Relaxed point defects in LaB6 (Pm-3m)

Each is one defect in a periodic cell, named by the atoms that it adds and removes. Nearby atoms may have rearranged, and its site needn't be the most stable one. Unless it was free, the lattice is the bulk crystal's, which may come from another functional.

One interstitial H atom (B12HLa2), relaxed in PBEsol with the lattice free:
15
Lattice="-4.1708 0 -4.1326 0 4.1708 -4.1327 0 -4.1708 -4.1326" pbc="T T T"
H -4.089 0.081 -10.343
La -4.089 -4.09 -8.253
La -4.089 0.081 -8.301
B -2.004 -2.005 -7.446
B -2.004 2.166 -7.446
B -1.996 -3.253 -6.211
B -3.252 -1.997 -6.211
B -0.756 -2.013 -6.211
B -2.012 -0.757 -6.211
B -2.012 0.918 -6.211
B -3.252 2.158 -6.211
B -0.756 2.174 -6.211
B -1.996 3.414 -6.211
B -2.004 -2.005 -4.976
B -2.004 2.166 -4.976
